Relaxed structures: Fm-3m MgS(100) on Pcca BiGaO3(010)

4 cells of MgS(100) on 1 of BiGaO3(010), with [001] along [100]; the film is strained by +4.5% and −4.7% in the plane and +0.5% along its normal. The learned potential PET-MAD placed the film on the substrate, for up to three pairs of terminations. DFT then relaxed up to 6 Å on each side of the interface, with the rest of the substrate held and the rest of the film rigid, and the same atoms of each slab alone.

The interface (16 Bi, 16 Ga, 28 Mg, 48 O and 28 S atoms), relaxed in r2SCAN+rVV10:
136
Lattice="5.4134 0 0 0 9.8779 0 0 0 51.84" pbc="T T F"
Bi 4.072 3.825 6.598
Bi 4.05 8.764 6.601
O 3.365 0.683 7.291
O 2.163 4.088 7.295
O 4.756 5.623 7.288
O 0.546 9.03 7.295
O 5.036 2.805 8.246
O 3.084 7.744 8.246
Ga 1.305 3.537 8.785
Ga 1.401 8.476 8.786
Ga 3.898 1.407 8.859
Ga 4.221 6.343 8.86
O 2.5 2.376 9.619
O 0.205 7.316 9.618
O 4.879 0.551 10.162
O 0.538 4.495 10.179
O 3.241 5.491 10.166
O 2.169 9.433 10.18
Bi 1.331 1.16 11.392
Bi 4.071 3.86 11.379
Bi 1.375 6.098 11.391
Bi 4.05 8.799 11.376
O 3.219 0.504 12.573
O 2.194 4.435 12.573
O 4.901 5.443 12.573
O 0.512 9.374 12.573
O 0 2.47 13.24
O 2.707 7.408 13.24
Ga 4.06 1.39 13.958
Ga 1.353 3.549 13.958
Ga 4.06 6.329 13.958
Ga 1.353 8.488 13.958
O 2.707 2.47 14.675
O 0 7.408 14.675
O 4.901 0.504 15.342
O 0.512 4.435 15.342
O 3.219 5.443 15.342
O 2.194 9.374 15.342
Bi 1.353 1.125 16.529
Bi 4.06 3.814 16.529
Bi 1.353 6.064 16.529
Bi 4.06 8.753 16.529
O 3.219 0.504 17.716
O 2.194 4.435 17.716
O 4.901 5.443 17.716
O 0.512 9.374 17.716
O 0 2.47 18.383
O 2.707 7.408 18.383
Ga 4.06 1.39 19.101
Ga 1.353 3.549 19.101
Ga 4.06 6.329 19.101
Ga 1.353 8.488 19.101
O 2.707 2.47 19.819
O 0 7.408 19.819
O 4.901 0.504 20.485
O 0.512 4.435 20.485
O 3.219 5.443 20.485
O 2.194 9.374 20.485
Bi 1.362 1.08 21.68
Bi 4.039 3.785 21.668
Bi 1.345 6.019 21.681
Bi 4.081 8.724 21.668
O 3.222 0.426 22.891
O 2.181 4.405 22.896
O 4.898 5.365 22.89
O 0.526 9.344 22.896
O 5.21 2.553 23.444
O 2.911 7.492 23.444
Ga 1.18 3.555 24.185
Ga 1.527 8.494 24.184
Ga 4.001 1.402 24.268
Ga 4.119 6.341 24.267
O 2.334 2.167 24.798
O 0.373 7.106 24.797
O 4.855 0.812 25.746
O 0.641 4.289 25.749
O 3.266 5.751 25.746
O 2.066 9.228 25.75
Bi 1.345 1.134 26.427
Bi 1.362 6.074 26.427
S 4.065 1.903 29.475
S 1.363 4.376 29.492
S 4.059 6.842 29.475
S 1.348 9.315 29.492
Mg 4.07 4.372 29.621
Mg 4.054 9.31 29.621
Mg 1.364 1.916 29.711
Mg 1.348 6.855 29.711
Mg 4.064 1.909 32.11
Mg 1.36 4.381 32.131
Mg 4.06 6.848 32.11
Mg 1.351 9.32 32.131
S 1.356 1.911 32.192
S 4.065 4.378 32.163
S 1.355 6.85 32.192
S 4.059 9.317 32.163
Mg 1.355 1.91 34.768
S 4.062 1.91 34.768
S 1.355 4.38 34.768
Mg 4.062 4.38 34.768
Mg 1.355 6.849 34.768
S 4.062 6.849 34.768
S 1.355 9.319 34.768
Mg 4.062 9.319 34.768
S 1.355 1.91 37.372
Mg 4.062 1.91 37.372
Mg 1.355 4.38 37.372
S 4.062 4.38 37.372
S 1.355 6.849 37.372
Mg 4.062 6.849 37.372
Mg 1.355 9.319 37.372
S 4.062 9.319 37.372
Mg 1.355 1.91 39.975
S 4.062 1.91 39.975
S 1.355 4.38 39.975
Mg 4.062 4.38 39.975
Mg 1.355 6.849 39.975
S 4.062 6.849 39.975
S 1.355 9.319 39.975
Mg 4.062 9.319 39.975
S 1.354 1.909 42.547
S 4.061 4.378 42.547
S 1.354 6.848 42.547
S 4.061 9.317 42.547
Mg 4.071 1.909 42.629
Mg 1.364 4.378 42.629
Mg 4.071 6.848 42.629
Mg 1.364 9.317 42.629
Mg 1.357 1.908 45.056
Mg 4.064 4.378 45.056
Mg 1.357 6.847 45.056
Mg 4.064 9.317 45.056
S 4.064 1.908 45.249
S 1.358 4.377 45.249
S 4.064 6.847 45.249
S 1.358 9.316 45.249

The strained slab of Fm-3m MgS(100) alone (28 Mg and 28 S atoms), relaxed in r2SCAN+rVV10:
56
Lattice="5.4134 0 0 0 9.8779 0 0 0 28.8" pbc="T T F"
S 4.064 1.929 6.508
S 1.357 4.399 6.508
S 4.064 6.868 6.508
S 1.357 9.338 6.508
Mg 1.355 1.929 6.705
Mg 4.062 4.399 6.705
Mg 1.355 6.868 6.705
Mg 4.062 9.338 6.705
Mg 4.063 1.931 9.142
Mg 1.356 4.4 9.142
Mg 4.063 6.87 9.142
Mg 1.356 9.339 9.142
S 1.356 1.931 9.211
S 4.063 4.4 9.211
S 1.356 6.87 9.211
S 4.063 9.339 9.211
Mg 1.355 1.933 11.796
S 4.062 1.933 11.796
S 1.355 4.403 11.796
Mg 4.062 4.403 11.796
Mg 1.355 6.872 11.796
S 4.062 6.872 11.796
S 1.355 9.342 11.796
Mg 4.062 9.342 11.796
S 1.355 1.933 14.4
Mg 4.062 1.933 14.4
Mg 1.355 4.403 14.4
S 4.062 4.403 14.4
S 1.355 6.872 14.4
Mg 4.062 6.872 14.4
Mg 1.355 9.342 14.4
S 4.062 9.342 14.4
Mg 1.355 1.933 17.003
S 4.062 1.933 17.003
S 1.355 4.403 17.003
Mg 4.062 4.403 17.003
Mg 1.355 6.872 17.003
S 4.062 6.872 17.003
S 1.355 9.342 17.003
Mg 4.062 9.342 17.003
S 1.354 1.932 19.575
S 4.061 4.401 19.575
S 1.354 6.871 19.575
S 4.061 9.34 19.575
Mg 4.071 1.932 19.657
Mg 1.364 4.402 19.657
Mg 4.071 6.871 19.657
Mg 1.364 9.341 19.657
Mg 1.357 1.931 22.084
Mg 4.064 4.401 22.084
Mg 1.357 6.87 22.084
Mg 4.064 9.34 22.084
S 4.064 1.931 22.277
S 1.357 4.4 22.277
S 4.064 6.87 22.277
S 1.357 9.339 22.277
